Relaxed structures: Pbcn AlTaO4(010) on Fm-3m CaF2(111)

3 cells of AlTaO4(010) on 5 of CaF2(111), with [10-1] along [1-21]; the film is strained by +3.9% and −3.5% in the plane and +0.0% along its normal. The learned potential PET-MAD placed the film on the substrate, for up to three pairs of terminations. DFT then relaxed up to 6 Å on each side of the interface, with the rest of the substrate held and the rest of the film rigid, and the same atoms of each slab alone.

The interface (24 Al, 30 Ca, 60 F, 96 O and 24 Ta atoms), relaxed in r2SCAN+rVV10:
234
Lattice="0 6.6465 0 -9.5934 -3.3233 0 0 0 53.76" pbc="T T F"
F -9.589 -3.321 6.668
F -7.67 0.002 6.668
F -3.833 0.002 6.668
F -5.752 3.325 6.668
F -1.914 3.325 6.668
Ca -7.673 -2.217 7.477
Ca -9.591 1.106 7.477
Ca -5.754 1.106 7.477
Ca -1.917 1.106 7.477
Ca -3.835 4.429 7.477
F -9.589 -1.108 8.267
F -5.752 -1.108 8.267
F -7.67 2.216 8.267
F -3.833 2.216 8.267
F -1.914 5.539 8.267
F -7.674 -2.216 9.81
F -5.756 1.107 9.81
F -1.918 1.107 9.81
F -3.837 4.43 9.81
F 0 4.43 9.81
Ca -5.76 -1.108 10.594
Ca -7.678 2.215 10.594
Ca -3.841 2.215 10.594
Ca -0.004 2.215 10.594
Ca -1.922 5.538 10.594
F -7.675 -0.002 11.382
F -3.837 -0.002 11.382
F -5.756 3.322 11.382
F -1.919 3.322 11.382
F 0 6.645 11.382
F -5.756 -1.108 12.953
F -7.675 2.215 12.953
F -3.837 2.216 12.953
F 0 2.215 12.953
F -1.919 5.539 12.953
Ca -7.675 0 13.737
Ca -3.837 0 13.737
Ca 0 0 13.737
Ca -5.756 3.323 13.737
Ca -1.919 3.323 13.737
F -7.675 -2.216 14.52
F -5.756 1.108 14.52
F -1.919 1.108 14.52
F -3.837 4.431 14.52
F 0 4.431 14.52
F -7.675 0 16.087
F -3.837 0 16.087
F 0 0 16.087
F -5.756 3.323 16.087
F -1.919 3.323 16.087
Ca -7.675 -2.216 16.87
Ca -5.756 1.108 16.87
Ca -1.919 1.108 16.87
Ca -3.837 4.431 16.87
Ca 0 4.431 16.87
F -5.756 -1.108 17.653
F -7.675 2.215 17.653
F -3.837 2.216 17.653
F 0 2.215 17.653
F -1.919 5.539 17.653
F -7.651 -2.232 19.211
F -5.745 1.143 19.216
F -1.927 1.12 19.2
F -3.841 4.393 19.215
F -0.032 4.447 19.25
Ca -5.671 -1.121 20.016
Ca -7.654 2.244 19.954
Ca -0.055 2.251 19.951
Ca -1.966 5.527 20.025
Ca -3.864 2.178 20.072
F -7.608 -0.035 20.618
F -3.806 0.012 20.744
F -0.016 0.068 20.732
F -5.749 3.349 20.907
F -2.041 3.26 20.872
F -9.586 -0.8 22.271
F -7.759 2.123 22.26
F -1.96 5.447 22.333
F -5.54 -0.987 22.484
F -4.13 1.979 22.732
Ca -7.6 -0.068 22.832
Ca -9.516 -3.187 22.959
Ca -5.876 3.273 23.327
Ca -1.854 3.36 23.326
F -7.658 -2.127 23.51
Ca -3.635 -0.116 23.566
F -1.739 1.164 23.597
F -3.827 4.201 24.259
F -6.925 1.091 24.509
F -0.591 5.259 24.463
O -5.188 -0.188 25.65
O -8.788 -0.277 25.69
O -2.472 -0.204 25.721
O -2.061 3.132 25.682
O -5.625 3.181 25.665
O -8.493 3.28 25.757
Al -6.996 0.031 25.981
Al -3.842 3.348 25.987
Al -0.677 6.269 25.99
Ta -0.611 3.059 26.914
Ta -7.06 3.264 26.931
Ta -3.857 -0.073 26.985
O -6.939 -1.391 27.201
O -0.733 1.077 27.2
O -3.825 1.914 27.182
O -7.091 1.241 27.277
O -3.892 4.547 27.286
O -0.584 5.07 27.289
O -8.977 -0.339 28.616
O -2.584 -0.267 28.64
O -5.102 0.028 28.647
O -5.78 3.073 28.625
O -1.907 3.257 28.612
O -8.299 3.356 28.62
Ta -0.644 -0.157 28.914
Ta -7.047 -0.133 28.913
Ta -3.843 3.195 28.92
Al -3.843 -0.136 30.008
Al -7.039 3.188 29.986
Al -0.65 3.166 29.98
O -6.756 -1.607 30.105
O -7.334 1.343 30.098
O -0.925 1.315 30.111
O -3.566 1.709 30.112
O -4.12 4.664 30.114
O -0.36 5.008 30.096
O -8.925 -0.332 31.386
O -2.53 -0.332 31.386
O -5.163 0.046 31.386
O -5.728 2.991 31.386
O -8.361 3.369 31.386
O -1.965 3.369 31.386
Al -5.444 -1.805 31.473
Al -8.641 1.518 31.473
Al -2.246 1.518 31.473
Ta -8.64 -1.806 32.603
Ta -5.442 1.518 32.603
Ta -2.245 4.841 32.603
O -6.697 -1.625 32.851
O -7.388 1.338 32.85
O -0.993 1.338 32.85
O -3.499 1.699 32.851
O -4.191 4.661 32.85
O -0.301 5.022 32.851
O -8.814 -0.495 34.247
O -2.418 -0.495 34.247
O -5.272 0.21 34.245
O -5.616 2.829 34.247
O -8.47 3.533 34.245
O -2.075 3.533 34.245
Ta -5.444 -1.806 34.483
Ta -8.642 1.517 34.483
Ta -2.247 1.517 34.483
Al -8.642 -1.804 35.606
Al -5.444 1.519 35.606
Al -2.246 4.842 35.606
O -6.834 -1.486 35.744
O -7.251 1.196 35.742
O -0.856 1.196 35.742
O -3.637 1.838 35.744
O -4.053 4.519 35.742
O -0.439 5.161 35.744
O -8.851 -0.464 36.996
O -2.455 -0.464 36.996
O -5.235 0.176 36.997
O -5.653 2.859 36.996
O -8.433 3.499 36.997
O -2.037 3.499 36.997
Al -7.043 -0.144 37.134
Al -0.647 -0.144 37.134
Al -3.845 3.179 37.134
Ta -3.844 -0.143 38.257
Ta -7.042 3.18 38.257
Ta -0.646 3.18 38.257
O -6.872 -1.452 38.494
O -7.214 1.165 38.493
O -0.819 1.165 38.493
O -3.674 1.871 38.494
O -4.016 4.489 38.493
O -0.476 5.194 38.494
O -8.987 -0.324 39.89
O -2.591 -0.324 39.89
O -5.097 0.034 39.89
O -5.789 2.999 39.89
O -8.295 3.357 39.89
O -1.899 3.357 39.89
Ta -7.04 -0.143 40.137
Ta -0.645 -0.143 40.137
Ta -3.842 3.18 40.137
Al -3.843 -0.144 41.268
Al -7.041 3.179 41.268
Al -0.645 3.179 41.268
O -6.76 -1.616 41.352
O -7.326 1.329 41.355
O -0.931 1.329 41.355
O -3.562 1.707 41.352
O -4.128 4.652 41.355
O -0.364 5.03 41.352
O -8.921 -0.326 42.631
O -2.526 -0.326 42.631
O -5.167 0.041 42.628
O -5.724 2.997 42.631
O -8.364 3.364 42.628
O -1.969 3.365 42.628
Al -5.444 -1.804 42.768
Al -8.642 1.519 42.768
Al -2.246 1.519 42.768
Ta -8.642 -1.806 43.793
Ta -5.444 1.517 43.793
Ta -2.246 4.841 43.793
O -6.714 -1.674 44.132
O -7.372 1.389 44.132
O -0.976 1.389 44.132
O -3.517 1.649 44.132
O -4.174 4.712 44.132
O -0.319 4.972 44.132
O -8.701 -0.454 45.499
O -2.305 -0.454 45.499
O -5.387 0.17 45.496
O -5.503 2.87 45.499
O -8.585 3.493 45.496
O -2.189 3.493 45.496
Ta -5.445 -1.805 45.866
Ta -8.643 1.518 45.866
Ta -2.247 1.518 45.866
Al -8.643 -1.805 46.654
Al -5.445 1.519 46.654
Al -2.247 4.842 46.654
O -6.907 -1.774 47.062
O -7.18 1.49 47.06
O -3.709 1.55 47.062
O -0.785 1.49 47.06
O -3.983 4.813 47.06
O -0.511 4.873 47.062

The strained slab of Pbcn AlTaO4(010) alone (24 Al, 96 O and 24 Ta atoms), relaxed in r2SCAN+rVV10:
144
Lattice="0 6.6465 0 -9.5934 -3.3233 0 0 0 34.56" pbc="T T F"
O -8.782 -0.17 6.595
O -2.386 -0.17 6.595
O -5.317 -0.109 6.595
O -8.515 3.214 6.595
O -5.584 3.154 6.595
O -2.119 3.214 6.595
Al -7.049 -0.139 7.005
Al -0.654 -0.139 7.005
Al -3.852 3.184 7.005
Ta -3.852 -0.139 7.785
Ta -7.049 3.184 7.785
Ta -0.654 3.184 7.785
O -6.991 -1.486 8.167
O -7.107 1.208 8.167
O -0.712 1.208 8.166
O -3.793 1.837 8.166
O -3.909 4.531 8.167
O -0.595 5.161 8.167
O -8.978 -0.27 9.52
O -2.583 -0.27 9.52
O -5.12 -0.009 9.52
O -5.78 3.053 9.52
O -8.318 3.315 9.52
O -1.922 3.314 9.52
Ta -7.049 -0.139 9.86
Ta -0.653 -0.139 9.86
Ta -3.851 3.184 9.86
Al -3.851 -0.139 10.879
Al -7.049 3.184 10.879
Al -0.653 3.184 10.879
O -6.771 -1.622 11.027
O -7.328 1.344 11.026
O -0.932 1.344 11.026
O -3.573 1.701 11.027
O -4.13 4.667 11.026
O -0.375 5.025 11.027
O -8.931 -0.328 12.295
O -2.536 -0.328 12.295
O -5.168 0.05 12.295
O -5.733 2.995 12.295
O -8.366 3.373 12.295
O -1.971 3.373 12.295
Al -5.449 -1.801 12.382
Al -8.647 1.522 12.382
Al -2.252 1.522 12.382
Ta -8.646 -1.802 13.512
Ta -5.448 1.522 13.512
Ta -2.251 4.845 13.512
O -6.703 -1.621 13.76
O -7.394 1.342 13.759
O -0.998 1.342 13.759
O -3.505 1.703 13.76
O -4.196 4.665 13.759
O -0.307 5.026 13.76
O -8.82 -0.491 15.156
O -2.424 -0.491 15.156
O -5.278 0.214 15.154
O -5.622 2.832 15.156
O -8.476 3.537 15.154
O -2.08 3.537 15.154
Ta -5.45 -1.802 15.392
Ta -8.648 1.521 15.392
Ta -2.252 1.521 15.392
Al -8.647 -1.801 16.515
Al -5.449 1.523 16.515
Al -2.252 4.846 16.515
O -6.84 -1.482 16.653
O -7.257 1.2 16.651
O -0.861 1.2 16.651
O -3.642 1.841 16.653
O -4.059 4.523 16.651
O -0.445 5.165 16.653
O -8.857 -0.46 17.905
O -2.461 -0.46 17.905
O -5.241 0.18 17.906
O -5.659 2.863 17.905
O -8.439 3.503 17.906
O -2.043 3.503 17.906
Al -7.048 -0.14 18.043
Al -0.653 -0.14 18.043
Al -3.851 3.183 18.043
Ta -3.85 -0.139 19.167
Ta -7.048 3.184 19.167
Ta -0.652 3.184 19.167
O -6.878 -1.448 19.403
O -7.22 1.169 19.402
O -0.825 1.169 19.402
O -3.68 1.875 19.403
O -4.022 4.492 19.402
O -0.482 5.198 19.403
O -8.993 -0.32 20.799
O -2.597 -0.32 20.799
O -5.103 0.038 20.799
O -5.795 3.003 20.799
O -8.3 3.361 20.799
O -1.905 3.361 20.799
Ta -7.046 -0.139 21.046
Ta -0.65 -0.139 21.046
Ta -3.848 3.184 21.046
Al -3.849 -0.14 22.177
Al -7.047 3.183 22.177
Al -0.651 3.183 22.177
O -6.766 -1.612 22.262
O -7.332 1.333 22.264
O -0.936 1.333 22.264
O -3.568 1.711 22.262
O -4.134 4.656 22.264
O -0.37 5.034 22.262
O -8.927 -0.322 23.54
O -2.532 -0.322 23.54
O -5.172 0.045 23.537
O -5.729 3.001 23.54
O -8.37 3.368 23.537
O -1.975 3.368 23.537
Al -5.45 -1.801 23.677
Al -8.647 1.523 23.677
Al -2.252 1.523 23.677
Ta -8.647 -1.802 24.703
Ta -5.449 1.521 24.703
Ta -2.252 4.845 24.703
O -6.72 -1.67 25.041
O -7.378 1.393 25.041
O -0.982 1.393 25.041
O -3.522 1.653 25.041
O -4.18 4.716 25.041
O -0.325 4.976 25.041
O -8.707 -0.45 26.408
O -2.311 -0.45 26.408
O -5.393 0.174 26.405
O -5.509 2.874 26.408
O -8.591 3.497 26.405
O -2.195 3.497 26.405
Ta -5.451 -1.801 26.775
Ta -8.649 1.522 26.775
Ta -2.253 1.522 26.775
Al -8.649 -1.801 27.563
Al -5.451 1.523 27.563
Al -2.253 4.846 27.563
O -6.913 -1.77 27.972
O -7.186 1.494 27.97
O -0.791 1.494 27.97
O -3.715 1.554 27.972
O -3.988 4.817 27.97
O -0.517 4.877 27.972
